Relaxed structures from a DFT study of an adlayer of atomic N on Ru/Si-terminated CsCl-type RuSi(110)

They can include metastable forms and reference structures, such as a clean host or a free molecule. Learned potentials proposed many of the starting structures, and made any amorphous part.

A slab (N8Ru32Si32), relaxed in rev-vdW-DF2 with the first 32 atoms held:
72
Lattice="10.1525 0 0 -3.3842 9.5719 0 0 0 22.5" pbc="T T F"
Ru 0.846 1.196 6
Si 3.384 1.196 6
Ru 5.922 1.196 6
Si 8.46 1.196 6
Si 0 3.59 6
Ru 2.538 3.59 6
Si 5.076 3.59 6
Ru 7.614 3.59 6
Ru -0.846 5.982 6
Si 1.692 5.982 6
Ru 4.23 5.982 6
Si 6.768 5.982 6
Si -1.692 8.375 6
Ru 0.846 8.375 6
Si 3.384 8.375 6
Ru 5.922 8.375 6
Si 0 0 8.072
Ru 2.538 0 8.072
Si 5.076 0 8.072
Ru 7.614 0 8.072
Ru -0.846 2.393 8.072
Si 1.692 2.393 8.072
Ru 4.23 2.393 8.072
Si 6.768 2.393 8.072
Si -1.692 4.786 8.072
Ru 0.846 4.786 8.072
Si 3.384 4.786 8.072
Ru 5.922 4.786 8.072
Ru -2.538 7.179 8.072
Si 0 7.179 8.072
Ru 2.538 7.179 8.072
Si 5.076 7.179 8.072
Ru 5.923 1.196 10.024
Ru 7.615 3.59 10.025
Ru -0.845 5.983 10.024
Ru 0.847 8.376 10.024
Si 3.43 1.164 10.121
Si 8.415 1.229 10.121
Si -0.036 3.615 10.133
Si 5.113 3.563 10.133
Si 6.815 5.95 10.121
Si 1.647 6.014 10.121
Si -1.655 8.35 10.133
Si 3.349 8.4 10.133
Ru 0.845 1.196 10.179
Ru 2.538 3.589 10.178
Ru 4.23 5.982 10.179
Ru 5.922 8.374 10.179
Ru 7.513 0.051 12.129
Ru 4.331 2.341 12.129
Ru 9.224 2.471 12.13
Ru 6.004 4.707 12.13
Ru 0.745 4.837 12.13
Ru -2.437 7.128 12.13
Ru 2.456 7.257 12.129
Ru -0.765 9.493 12.129
Si 9.907 0.173 12.198
Si 1.938 2.218 12.197
Si 3.138 4.959 12.198
Si 5.321 7.005 12.197
Si 4.994 0.056 12.816
Si 6.85 2.334 12.819
Si 8.376 4.843 12.823
Si 0.08 7.118 12.819
N 0.737 3.068 13.101
N 4.34 4.11 13.101
N 4.121 7.854 13.102
N -2.429 8.896 13.101
N 5.925 1.192 13.686
N 7.62 3.583 13.691
N -0.84 5.976 13.69
N 0.85 8.371 13.686

A slab (N8Ru32Si32), relaxed in rev-vdW-DF2 with the first 32 atoms held:
72
Lattice="10.1525 0 0 -3.3842 9.5719 0 0 0 22.5" pbc="T T F"
Ru 0.846 1.196 6
Si 3.384 1.196 6
Ru 5.922 1.196 6
Si 8.46 1.196 6
Si 0 3.59 6
Ru 2.538 3.59 6
Si 5.076 3.59 6
Ru 7.614 3.59 6
Ru -0.846 5.982 6
Si 1.692 5.982 6
Ru 4.23 5.982 6
Si 6.768 5.982 6
Si -1.692 8.375 6
Ru 0.846 8.375 6
Si 3.384 8.375 6
Ru 5.922 8.375 6
Si 0 0 8.072
Ru 2.538 0 8.072
Si 5.076 0 8.072
Ru 7.614 0 8.072
Ru -0.846 2.393 8.072
Si 1.692 2.393 8.072
Ru 4.23 2.393 8.072
Si 6.768 2.393 8.072
Si -1.692 4.786 8.072
Ru 0.846 4.786 8.072
Si 3.384 4.786 8.072
Ru 5.922 4.786 8.072
Ru -2.538 7.179 8.072
Si 0 7.179 8.072
Ru 2.538 7.179 8.072
Si 5.076 7.179 8.072
Ru 5.919 1.199 9.966
Ru 7.608 3.578 10.006
Ru 0.855 8.385 10.006
Si 3.418 1.158 10.116
Si 8.423 1.241 10.121
Si 5.123 3.57 10.116
Ru -0.842 5.979 10.087
Si 3.329 8.396 10.121
Ru 0.836 1.192 10.163
Si -0.022 3.62 10.164
Ru 2.532 3.593 10.152
Si 1.656 5.993 10.164
Ru 4.231 5.993 10.163
Si 6.817 5.96 10.151
Si -1.655 8.337 10.151
Ru 5.926 8.373 10.161
Ru 7.482 0.093 12.059
Ru 4.348 2.31 12.058
Ru 9.219 2.49 12.133
Ru 6.029 4.759 12.115
Ru 2.418 7.229 12.133
Ru -0.786 9.48 12.114
Si 9.847 0.212 12.222
Si 1.979 2.201 12.207
Si 3.661 4.579 12.207
Ru 0.783 4.83 12.205
Ru -2.449 7.115 12.24
Si 4.774 7.396 12.222
Si 6.833 2.524 12.688
Si 1.589 9.467 12.688
N 0.749 3.002 13.099
Si -1.589 4.947 13.129
N 2.496 5.471 13.099
N 5.985 6.528 13.085
Si -0.118 7.028 13.128
N -2.468 8.932 13.086
N 5.908 1.206 13.323
N 7.653 3.633 13.705
N 0.818 8.324 13.705
N -0.376 5.649 14.097

A slab (N10Ru32Si32), relaxed in rev-vdW-DF2 with the first 32 atoms held:
74
Lattice="10.1525 0 0 -3.3842 9.5719 0 0 0 22.5" pbc="T T F"
Ru 0.846 1.196 6
Si 3.384 1.196 6
Ru 5.922 1.196 6
Si 8.46 1.196 6
Si 0 3.59 6
Ru 2.538 3.59 6
Si 5.076 3.59 6
Ru 7.614 3.59 6
Ru -0.846 5.982 6
Si 1.692 5.982 6
Ru 4.23 5.982 6
Si 6.768 5.982 6
Si -1.692 8.375 6
Ru 0.846 8.375 6
Si 3.384 8.375 6
Ru 5.922 8.375 6
Si 0 0 8.072
Ru 2.538 0 8.072
Si 5.076 0 8.072
Ru 7.614 0 8.072
Ru -0.846 2.393 8.072
Si 1.692 2.393 8.072
Ru 4.23 2.393 8.072
Si 6.768 2.393 8.072
Si -1.692 4.786 8.072
Ru 0.846 4.786 8.072
Si 3.384 4.786 8.072
Ru 5.922 4.786 8.072
Ru -2.538 7.179 8.072
Si 0 7.179 8.072
Ru 2.538 7.179 8.072
Si 5.076 7.179 8.072
Ru 7.599 3.579 10.032
Ru 2.582 3.674 10.026
Ru 0.842 8.335 10.045
Ru 5.956 8.454 10.022
Ru 5.874 1.141 10.098
Si 3.353 1.197 10.142
Si 8.371 1.18 10.091
Ru 0.878 1.261 10.086
Si -0.044 3.586 10.11
Ru -0.837 5.977 10.067
Ru 4.295 6.059 10.093
Si -1.734 8.339 10.116
Si 5.04 3.528 10.202
Si 1.638 5.931 10.155
Si 6.742 5.936 10.172
Si 3.359 8.356 10.163
Ru 7.565 7.124 12.007
Ru -0.91 9.478 12.019
Ru 4.082 2.34 12.086
Ru 9.288 2.253 12.094
Ru 0.798 4.583 12.098
Ru 5.917 4.655 12.11
Ru 2.477 7.03 12.089
Ru 4.281 9.477 12.133
N 0.756 8.264 12.323
Si 6.735 9.301 12.512
Si 5.266 0.114 12.577
Si 3.195 4.496 12.636
Si -0.248 6.703 12.564
Si 4.921 6.717 12.557
Si 1.475 2.006 12.725
N 7.626 1.664 12.932
N -0.83 3.924 13.063
N 5.592 8.157 13.208
N 1.132 0.513 13.532
Si 6.209 2.494 13.477
N 2.283 3.3 13.491
Si 7.994 4.925 13.483
N 3.643 5.954 13.454
N 5.028 1.297 13.824
N -1.499 6.485 13.769
N 6.628 4.051 14.054

A slab (N10Ru32Si32), relaxed in rev-vdW-DF2 with the first 32 atoms held:
74
Lattice="10.1525 0 0 -3.3842 9.5719 0 0 0 22.5" pbc="T T F"
Ru 0.846 1.196 6
Si 3.384 1.196 6
Ru 5.922 1.196 6
Si 8.46 1.196 6
Si 0 3.59 6
Ru 2.538 3.59 6
Si 5.076 3.59 6
Ru 7.614 3.59 6
Ru -0.846 5.982 6
Si 1.692 5.982 6
Ru 4.23 5.982 6
Si 6.768 5.982 6
Si -1.692 8.375 6
Ru 0.846 8.375 6
Si 3.384 8.375 6
Ru 5.922 8.375 6
Si 0 0 8.072
Ru 2.538 0 8.072
Si 5.076 0 8.072
Ru 7.614 0 8.072
Ru -0.846 2.393 8.072
Si 1.692 2.393 8.072
Ru 4.23 2.393 8.072
Si 6.768 2.393 8.072
Si -1.692 4.786 8.072
Ru 0.846 4.786 8.072
Si 3.384 4.786 8.072
Ru 5.922 4.786 8.072
Ru -2.538 7.179 8.072
Si 0 7.179 8.072
Ru 2.538 7.179 8.072
Si 5.076 7.179 8.072
Ru 0.808 1.156 10.037
Ru 5.896 1.153 10.02
Ru 7.598 3.583 10.037
Ru 0.836 8.391 9.993
Si 8.426 1.248 10.142
Si 0.027 3.614 10.115
Ru 2.549 3.575 10.076
Ru -0.8 6.008 10.076
Si 1.729 5.953 10.11
Ru 4.282 6.024 10.098
Si -1.644 8.403 10.137
Si 3.39 8.366 10.113
Ru 5.905 8.404 10.057
Si 3.378 1.225 10.188
Si 5.12 3.632 10.237
Si 6.797 5.935 10.206
Ru -2.532 7.25 12.027
Ru 2.41 7.249 12.049
Ru 2.563 0.034 12.107
Ru 7.538 0.099 12.072
Ru 4.324 2.407 12.091
Ru -0.819 2.516 12.074
Ru 0.886 4.788 12.228
Ru 5.987 4.817 12.189
Si 5.117 0.207 12.332
Si 0.149 0.4 12.305
N 5.904 8.476 12.288
Si 4.773 7.068 12.479
Si -0.246 6.966 12.681
N 0.755 8.415 12.9
Si 2.103 2.714 12.965
Si 7.09 2.678 12.975
N 2.48 5.53 12.984
N -0.715 4.155 13.125
N 1.344 1.178 13.336
N 6.211 1.209 13.279
Si 3.935 4.732 13.516
Si 8.068 5.104 13.586
N 5.021 6.024 13.826
N -1.529 6.694 13.834
N 3.454 3.162 13.961
N 6.891 3.983 14.082

A slab (N10Ru32Si32), relaxed in rev-vdW-DF2 with the first 32 atoms held:
74
Lattice="10.1525 0 0 -3.3842 9.5719 0 0 0 22.5" pbc="T T F"
Ru 0.846 1.196 6
Si 3.384 1.196 6
Ru 5.922 1.196 6
Si 8.46 1.196 6
Si 0 3.59 6
Ru 2.538 3.59 6
Si 5.076 3.59 6
Ru 7.614 3.59 6
Ru -0.846 5.982 6
Si 1.692 5.982 6
Ru 4.23 5.982 6
Si 6.768 5.982 6
Si -1.692 8.375 6
Ru 0.846 8.375 6
Si 3.384 8.375 6
Ru 5.922 8.375 6
Si 0 0 8.072
Ru 2.538 0 8.072
Si 5.076 0 8.072
Ru 7.614 0 8.072
Ru -0.846 2.393 8.072
Si 1.692 2.393 8.072
Ru 4.23 2.393 8.072
Si 6.768 2.393 8.072
Si -1.692 4.786 8.072
Ru 0.846 4.786 8.072
Si 3.384 4.786 8.072
Ru 5.922 4.786 8.072
Ru -2.538 7.179 8.072
Si 0 7.179 8.072
Ru 2.538 7.179 8.072
Si 5.076 7.179 8.072
Ru 2.475 3.53 10.023
Ru 7.619 3.608 10.032
Ru 5.858 8.305 10.026
Ru 0.883 8.393 10.045
Ru 0.795 1.144 10.085
Si 3.404 1.248 10.116
Ru 5.93 1.19 10.067
Si 8.448 1.24 10.109
Si -0.014 3.679 10.091
Ru 4.179 5.896 10.094
Ru -0.809 6.046 10.098
Si -1.702 8.405 10.142
Si 5.111 3.63 10.171
Si 1.702 6.013 10.163
Si 6.815 6.038 10.202
Si 3.415 8.444 10.154
Ru 2.607 0.091 12.017
Ru 4.268 2.458 12.007
Ru 7.791 0.112 12.098
Ru -0.719 2.457 12.093
Ru 0.954 4.77 12.133
Ru 6.045 4.835 12.11
Ru -2.536 7.336 12.086
Ru 2.66 7.287 12.089
N 0.923 8.496 12.323
Si 1.94 2.516 12.514
Si 5.443 0.391 12.562
Si 3.769 5.087 12.56
Si -0.042 6.962 12.576
Si 5.287 7.45 12.634
Si 0.294 0.335 12.722
N -0.717 4.219 12.932
N 7.871 1.867 13.063
N 2.635 3.975 13.211
N 1.586 1.156 13.531
Si 6.485 2.786 13.482
Si 8.18 5.279 13.475
N 4.062 6.546 13.457
N 6.116 8.71 13.485
N 5.232 1.645 13.767
N -1.236 6.791 13.824
N 6.852 4.364 14.054

A slab (N12Ru32Si32), relaxed in rev-vdW-DF2 with the first 32 atoms held:
76
Lattice="10.1525 0 0 -3.3842 9.5719 0 0 0 22.5" pbc="T T F"
Ru 0.846 1.196 6
Si 3.384 1.196 6
Ru 5.922 1.196 6
Si 8.46 1.196 6
Si 0 3.59 6
Ru 2.538 3.59 6
Si 5.076 3.59 6
Ru 7.614 3.59 6
Ru -0.846 5.982 6
Si 1.692 5.982 6
Ru 4.23 5.982 6
Si 6.768 5.982 6
Si -1.692 8.375 6
Ru 0.846 8.375 6
Si 3.384 8.375 6
Ru 5.922 8.375 6
Si 0 0 8.072
Ru 2.538 0 8.072
Si 5.076 0 8.072
Ru 7.614 0 8.072
Ru -0.846 2.393 8.072
Si 1.692 2.393 8.072
Ru 4.23 2.393 8.072
Si 6.768 2.393 8.072
Si -1.692 4.786 8.072
Ru 0.846 4.786 8.072
Si 3.384 4.786 8.072
Ru 5.922 4.786 8.072
Ru -2.538 7.179 8.072
Si 0 7.179 8.072
Ru 2.538 7.179 8.072
Si 5.076 7.179 8.072
Ru 5.914 1.171 10.018
Ru 7.606 3.563 10.018
Ru -0.854 5.957 10.018
Ru 0.838 8.349 10.018
Si 8.391 1.198 10.12
Ru 0.894 1.31 10.095
Si -0.069 3.591 10.12
Ru 2.586 3.702 10.095
Si 1.623 5.984 10.121
Ru 4.279 6.096 10.095
Si 3.315 8.377 10.121
Ru 5.971 8.489 10.095
Si 3.355 1.122 10.159
Si 5.046 3.515 10.159
Si 6.739 5.908 10.159
Si -1.722 8.301 10.159
Ru 4.179 2.237 12.074
Ru 5.872 4.629 12.074
Ru 7.564 7.023 12.074
Ru -0.897 9.416 12.074
Ru 9.219 2.304 12.164
Ru 0.758 4.697 12.164
Ru 2.452 7.09 12.164
Ru 4.142 9.485 12.164
Si 1.545 1.906 12.566
Si 3.237 4.298 12.567
Si 4.93 6.69 12.567
Si 6.62 9.084 12.565
N 7.472 1.656 12.938
N -0.988 4.048 12.938
N 0.704 6.441 12.937
N 2.395 8.834 12.937
N 0.247 1.01 13.335
N 1.938 3.404 13.338
N 3.631 5.797 13.338
N 5.32 8.191 13.335
Si 4.452 0.155 13.557
Si 6.144 2.547 13.557
Si 7.837 4.94 13.557
Si -0.624 7.333 13.557
N 4.819 1.689 14.126
N 6.512 4.081 14.126
N -1.949 6.474 14.125
N -0.257 8.867 14.126

A slab (N12Ru32Si32), relaxed in rev-vdW-DF2 with the first 32 atoms held:
76
Lattice="10.1525 0 0 -3.3842 9.5719 0 0 0 22.5" pbc="T T F"
Ru 0.846 1.196 6
Si 3.384 1.196 6
Ru 5.922 1.196 6
Si 8.46 1.196 6
Si 0 3.59 6
Ru 2.538 3.59 6
Si 5.076 3.59 6
Ru 7.614 3.59 6
Ru -0.846 5.982 6
Si 1.692 5.982 6
Ru 4.23 5.982 6
Si 6.768 5.982 6
Si -1.692 8.375 6
Ru 0.846 8.375 6
Si 3.384 8.375 6
Ru 5.922 8.375 6
Si 0 0 8.072
Ru 2.538 0 8.072
Si 5.076 0 8.072
Ru 7.614 0 8.072
Ru -0.846 2.393 8.072
Si 1.692 2.393 8.072
Ru 4.23 2.393 8.072
Si 6.768 2.393 8.072
Si -1.692 4.786 8.072
Ru 0.846 4.786 8.072
Si 3.384 4.786 8.072
Ru 5.922 4.786 8.072
Ru -2.538 7.179 8.072
Si 0 7.179 8.072
Ru 2.538 7.179 8.072
Si 5.076 7.179 8.072
Ru 5.912 1.175 10.011
Ru 7.608 3.56 10.03
Ru -0.856 5.96 10.011
Ru 0.84 8.346 10.03
Si 8.392 1.194 10.118
Ru 0.898 1.311 10.086
Si -0.067 3.595 10.118
Ru 2.586 3.703 10.1
Si 1.623 5.98 10.118
Ru 4.282 6.096 10.086
Si 3.317 8.381 10.118
Ru 5.971 8.489 10.1
Si 3.352 1.106 10.159
Si 5.054 3.528 10.163
Si 6.737 5.892 10.159
Si -1.715 8.314 10.163
Ru 4.193 2.224 12.066
Ru 5.83 4.661 12.089
Ru 7.577 7.01 12.065
Ru -0.938 9.446 12.088
Ru 9.25 2.282 12.154
Ru 0.748 4.706 12.162
Ru 2.481 7.067 12.153
Ru 4.133 9.492 12.162
Si 1.596 1.981 12.552
Si 3.212 4.269 12.563
Si 4.981 6.768 12.552
Si 6.596 9.055 12.563
N 7.49 1.671 12.928
N -0.988 4.032 12.926
N 0.722 6.457 12.928
N 2.396 8.818 12.926
N 0.357 0.962 13.28
N 3.742 5.748 13.28
N 1.909 3.457 13.4
N 5.293 8.243 13.4
Si 4.448 0.134 13.546
Si 6.162 2.567 13.545
Si 7.832 4.92 13.546
Si -0.606 7.352 13.545
N 4.837 1.679 14.076
N -1.931 6.465 14.076
N 6.517 4.083 14.162
N -0.251 8.869 14.162

A slab (N12Ru32Si32), relaxed in rev-vdW-DF2 with the first 32 atoms held:
76
Lattice="10.1525 0 0 -3.3842 9.5719 0 0 0 22.5" pbc="T T F"
Ru 0.846 1.196 6
Si 3.384 1.196 6
Ru 5.922 1.196 6
Si 8.46 1.196 6
Si 0 3.59 6
Ru 2.538 3.59 6
Si 5.076 3.59 6
Ru 7.614 3.59 6
Ru -0.846 5.982 6
Si 1.692 5.982 6
Ru 4.23 5.982 6
Si 6.768 5.982 6
Si -1.692 8.375 6
Ru 0.846 8.375 6
Si 3.384 8.375 6
Ru 5.922 8.375 6
Si 0 0 8.072
Ru 2.538 0 8.072
Si 5.076 0 8.072
Ru 7.614 0 8.072
Ru -0.846 2.393 8.072
Si 1.692 2.393 8.072
Ru 4.23 2.393 8.072
Si 6.768 2.393 8.072
Si -1.692 4.786 8.072
Ru 0.846 4.786 8.072
Si 3.384 4.786 8.072
Ru 5.922 4.786 8.072
Ru -2.538 7.179 8.072
Si 0 7.179 8.072
Ru 2.538 7.179 8.072
Si 5.076 7.179 8.072
Ru 5.909 1.194 10.026
Ru 7.628 3.568 10.018
Ru -0.82 5.969 10.019
Ru 4.251 6.035 10.043
Ru 0.837 8.381 10.022
Ru 5.891 8.35 10.031
Ru 0.817 1.159 10.065
Si 8.414 1.194 10.092
Ru 2.564 3.63 10.059
Si 1.677 6.018 10.102
Si 3.329 8.407 10.114
Si 3.313 1.244 10.205
Si -0.015 3.591 10.202
Si 5.09 3.58 10.205
Si 6.831 5.936 10.158
Si -1.689 8.346 10.2
Ru 9.231 2.268 12.103
Ru 4.236 2.38 12.126
Ru 5.922 4.797 12.079
Ru 0.931 4.867 12.11
Ru 7.572 7.173 12.085
Ru -0.825 9.539 12.114
Ru 2.6 7.159 12.168
Ru 4.258 9.502 12.16
Si 5.194 7.037 12.273
Si 0.329 0.227 12.731
Si 3.275 4.397 12.791
N 7.529 1.725 12.89
N 0.868 6.648 12.897
N 2.534 8.961 12.922
N 5.892 8.515 13.013
N 4.044 5.961 13.118
N -0.686 4.054 13.284
Si 6.266 2.706 13.506
Si 8.054 5.046 13.52
Si -0.485 7.507 13.501
Si 4.608 0.314 13.562
N 0.246 1.487 13.897
Si 0.655 3.094 13.908
N 2.036 4.009 13.915
N 4.959 1.849 14.141
N 6.702 4.219 14.087
N -1.767 6.597 14.084
N -0.111 9.033 14.119

A slab (N13Ru32Si32), relaxed in rev-vdW-DF2 with the first 32 atoms held:
77
Lattice="10.1525 0 0 -3.3842 9.5719 0 0 0 22.5" pbc="T T F"
Ru 0.846 1.196 6
Si 3.384 1.196 6
Ru 5.922 1.196 6
Si 8.46 1.196 6
Si 0 3.59 6
Ru 2.538 3.59 6
Si 5.076 3.59 6
Ru 7.614 3.59 6
Ru -0.846 5.982 6
Si 1.692 5.982 6
Ru 4.23 5.982 6
Si 6.768 5.982 6
Si -1.692 8.375 6
Ru 0.846 8.375 6
Si 3.384 8.375 6
Ru 5.922 8.375 6
Si 0 0 8.072
Ru 2.538 0 8.072
Si 5.076 0 8.072
Ru 7.614 0 8.072
Ru -0.846 2.393 8.072
Si 1.692 2.393 8.072
Ru 4.23 2.393 8.072
Si 6.768 2.393 8.072
Si -1.692 4.786 8.072
Ru 0.846 4.786 8.072
Si 3.384 4.786 8.072
Ru 5.922 4.786 8.072
Ru -2.538 7.179 8.072
Si 0 7.179 8.072
Ru 2.538 7.179 8.072
Si 5.076 7.179 8.072
Ru 5.911 1.188 10.028
Ru 7.62 3.572 10.014
Ru -0.827 5.983 10.014
Ru 4.243 6.029 10.039
Ru 5.882 8.347 10.039
Ru 0.851 8.389 10.028
Ru 0.82 1.159 10.057
Si 8.442 1.207 10.12
Si -0.007 3.595 10.149
Ru 2.565 3.627 10.057
Si 1.676 5.997 10.12
Si 3.346 8.403 10.127
Si 3.356 1.216 10.154
Si 5.077 3.598 10.184
Si 6.824 5.943 10.21
Si -1.699 8.373 10.184
Ru 9.264 2.384 12.11
Ru 0.842 4.83 12.11
Ru 5.825 4.803 12.108
Ru 7.567 7.265 12.107
Ru 2.536 0.03 12.171
Ru 4.203 2.385 12.17
Ru 2.595 7.133 12.163
Ru 4.294 9.535 12.163
Si 5.196 7.098 12.317
N 2.499 1.824 12.823
N 7.52 1.807 12.821
N -0.942 4.257 12.789
N 0.805 6.667 12.821
Si 0.241 0.251 12.917
Si 3.231 4.477 12.915
N 2.572 8.951 12.915
N 4.08 6.003 13.161
N 5.854 8.514 13.165
Si 7.936 5.158 13.493
Si 4.691 0.273 13.644
Si 1.277 2.689 13.639
Si 6.305 2.724 13.594
Si -0.465 7.508 13.593
N 0.068 1.574 14.033
N 1.926 4.2 14.033
N 6.662 4.264 14.136
N -1.798 6.657 14.135
N 5.047 1.809 14.219
N -0.022 8.998 14.22

A slab (N13Ru32Si32), relaxed in rev-vdW-DF2 with the first 32 atoms held:
77
Lattice="10.1525 0 0 -3.3842 9.5719 0 0 0 22.5" pbc="T T F"
Ru 0.846 1.196 6
Si 3.384 1.196 6
Ru 5.922 1.196 6
Si 8.46 1.196 6
Si 0 3.59 6
Ru 2.538 3.59 6
Si 5.076 3.59 6
Ru 7.614 3.59 6
Ru -0.846 5.982 6
Si 1.692 5.982 6
Ru 4.23 5.982 6
Si 6.768 5.982 6
Si -1.692 8.375 6
Ru 0.846 8.375 6
Si 3.384 8.375 6
Ru 5.922 8.375 6
Si 0 0 8.072
Ru 2.538 0 8.072
Si 5.076 0 8.072
Ru 7.614 0 8.072
Ru -0.846 2.393 8.072
Si 1.692 2.393 8.072
Ru 4.23 2.393 8.072
Si 6.768 2.393 8.072
Si -1.692 4.786 8.072
Ru 0.846 4.786 8.072
Si 3.384 4.786 8.072
Ru 5.922 4.786 8.072
Ru -2.538 7.179 8.072
Si 0 7.179 8.072
Ru 2.538 7.179 8.072
Si 5.076 7.179 8.072
Ru 0.837 1.189 9.994
Si 0.021 3.614 10.034
Ru 4.239 5.964 10.042
Ru 5.918 8.344 10.025
Si 3.398 1.173 10.131
Ru 5.914 1.233 10.088
Si 8.514 1.156 10.106
Ru 2.496 3.559 10.117
Ru 7.592 3.598 10.062
Ru -0.854 5.98 10.059
Si 6.806 5.976 10.116
Si -1.654 8.384 10.121
Ru 0.903 8.388 10.123
Si 3.391 8.366 10.082
Si 5.015 3.609 10.192
Si 1.747 5.988 10.282
Ru -0.78 2.358 11.989
Ru 7.761 0.028 12.06
Ru 2.408 0.066 12.072
Ru 0.572 4.742 12.15
Ru 7.514 7.273 12.091
Ru 4.206 2.488 12.233
N 7.709 3.631 12.24
Ru 5.785 4.922 12.248
Ru 2.767 7.29 12.178
N 5.92 1.088 12.304
Si 1.759 2.716 12.52
Si 5.107 7.288 12.459
Si 1.344 9.33 12.525
Si -1.761 5.133 12.927
N 0.847 1.286 12.958
N -0.971 7.91 13.025
Si 6.817 2.396 13.156
N 5.958 8.599 13.169
N 1.815 5.854 13.264
N 4.375 6.063 13.454
N 8.269 1.47 13.562
N 5.474 3.387 13.592
Si 3.189 4.896 13.567
N 7 5.879 13.572
N 2.878 3.256 13.728
Si 0.414 6.957 13.673
N 1.601 8.253 13.83
Si 9.727 0.519 13.929
N -0.402 5.391 13.906

A slab (N14Ru32Si32), relaxed in rev-vdW-DF2 with the first 32 atoms held:
78
Lattice="10.1525 0 0 -3.3842 9.5719 0 0 0 22.5" pbc="T T F"
Ru 0.846 1.196 6
Si 3.384 1.196 6
Ru 5.922 1.196 6
Si 8.46 1.196 6
Si 0 3.59 6
Ru 2.538 3.59 6
Si 5.076 3.59 6
Ru 7.614 3.59 6
Ru -0.846 5.982 6
Si 1.692 5.982 6
Ru 4.23 5.982 6
Si 6.768 5.982 6
Si -1.692 8.375 6
Ru 0.846 8.375 6
Si 3.384 8.375 6
Ru 5.922 8.375 6
Si 0 0 8.072
Ru 2.538 0 8.072
Si 5.076 0 8.072
Ru 7.614 0 8.072
Ru -0.846 2.393 8.072
Si 1.692 2.393 8.072
Ru 4.23 2.393 8.072
Si 6.768 2.393 8.072
Si -1.692 4.786 8.072
Ru 0.846 4.786 8.072
Si 3.384 4.786 8.072
Ru 5.922 4.786 8.072
Ru -2.538 7.179 8.072
Si 0 7.179 8.072
Ru 2.538 7.179 8.072
Si 5.076 7.179 8.072
Ru 5.914 1.202 10.017
Ru 2.551 3.581 10.043
Ru 7.609 3.583 9.997
Ru -0.835 5.974 10.02
Ru 0.851 8.383 9.997
Ru 0.813 1.139 10.1
Si 3.363 1.183 10.131
Si 8.432 1.253 10.087
Si 0 3.599 10.147
Si 5.082 3.614 10.131
Si 1.683 5.979 10.147
Ru 4.274 6.032 10.1
Si 3.321 8.383 10.087
Ru 5.894 8.395 10.108
Si 6.798 5.957 10.192
Si -1.659 8.356 10.192
Ru 7.548 0.047 12.108
Ru 4.317 2.332 12.113
Ru 9.215 2.405 12.106
Ru 0.787 4.828 12.134
Ru 7.582 7.202 12.149
Ru 2.496 7.261 12.106
Ru 2.607 0.009 12.176
Ru 5.936 4.719 12.176
N 5.85 8.428 12.381
Si 0.282 0.264 12.57
Si 4.923 6.826 12.569
N 2.597 1.866 12.819
N 4.183 4.108 12.819
N -0.981 4.248 12.838
N 0.744 6.688 12.838
N 7.513 1.81 12.91
N 2.49 9.063 12.911
Si 1.302 2.667 13.555
Si 2.996 5.063 13.554
Si 7.964 5.125 13.641
Si -0.486 7.534 13.641
Si 4.67 0.31 13.803
N 0.11 1.464 13.826
Si 6.341 2.672 13.802
N 3.735 6.588 13.825
N 1.69 4.19 14.202
N -1.84 6.685 14.153
N 6.697 4.236 14.278
N -0.069 9.024 14.278
N 5.083 1.79 14.441

A slab (N14Ru32Si32), relaxed in rev-vdW-DF2 with the first 32 atoms held:
78
Lattice="10.1525 0 0 -3.3842 9.5719 0 0 0 22.5" pbc="T T F"
Ru 0.846 1.196 6
Si 3.384 1.196 6
Ru 5.922 1.196 6
Si 8.46 1.196 6
Si 0 3.59 6
Ru 2.538 3.59 6
Si 5.076 3.59 6
Ru 7.614 3.59 6
Ru -0.846 5.982 6
Si 1.692 5.982 6
Ru 4.23 5.982 6
Si 6.768 5.982 6
Si -1.692 8.375 6
Ru 0.846 8.375 6
Si 3.384 8.375 6
Ru 5.922 8.375 6
Si 0 0 8.072
Ru 2.538 0 8.072
Si 5.076 0 8.072
Ru 7.614 0 8.072
Ru -0.846 2.393 8.072
Si 1.692 2.393 8.072
Ru 4.23 2.393 8.072
Si 6.768 2.393 8.072
Si -1.692 4.786 8.072
Ru 0.846 4.786 8.072
Si 3.384 4.786 8.072
Ru 5.922 4.786 8.072
Ru -2.538 7.179 8.072
Si 0 7.179 8.072
Ru 2.538 7.179 8.072
Si 5.076 7.179 8.072
Ru 5.916 1.201 10.017
Ru 2.552 3.579 10.042
Ru 7.609 3.583 9.998
Ru -0.835 5.974 10.02
Ru 0.85 8.383 9.998
Ru 0.814 1.139 10.098
Si 3.365 1.183 10.131
Si 8.433 1.254 10.087
Si 0 3.599 10.146
Si 5.083 3.612 10.131
Si 1.683 5.979 10.146
Ru 4.273 6.032 10.098
Si 3.321 8.382 10.087
Ru 5.895 8.395 10.107
Si 6.797 5.959 10.191
Si -1.66 8.356 10.191
Ru 7.549 0.046 12.107
Ru 4.311 2.336 12.116
Ru 9.215 2.404 12.106
Ru 0.785 4.829 12.134
Ru 7.58 7.204 12.149
Ru 2.497 7.262 12.106
Ru 2.602 0.013 12.175
Ru 5.931 4.723 12.175
N 5.849 8.428 12.382
Si 0.279 0.265 12.575
Si 4.92 6.829 12.575
N 2.587 1.871 12.812
N 4.174 4.117 12.812
N -0.985 4.25 12.833
N 0.741 6.691 12.833
N 7.515 1.81 12.91
N 2.491 9.062 12.91
Si 1.297 2.67 13.56
Si 2.991 5.067 13.561
Si 7.962 5.127 13.64
Si -0.488 7.535 13.64
Si 4.664 0.311 13.789
N 0.107 1.464 13.831
Si 6.338 2.678 13.788
N 3.732 6.591 13.831
N 1.685 4.192 14.207
N -1.842 6.686 14.153
N 6.696 4.238 14.279
N -0.071 9.025 14.279
N 5.068 1.801 14.411
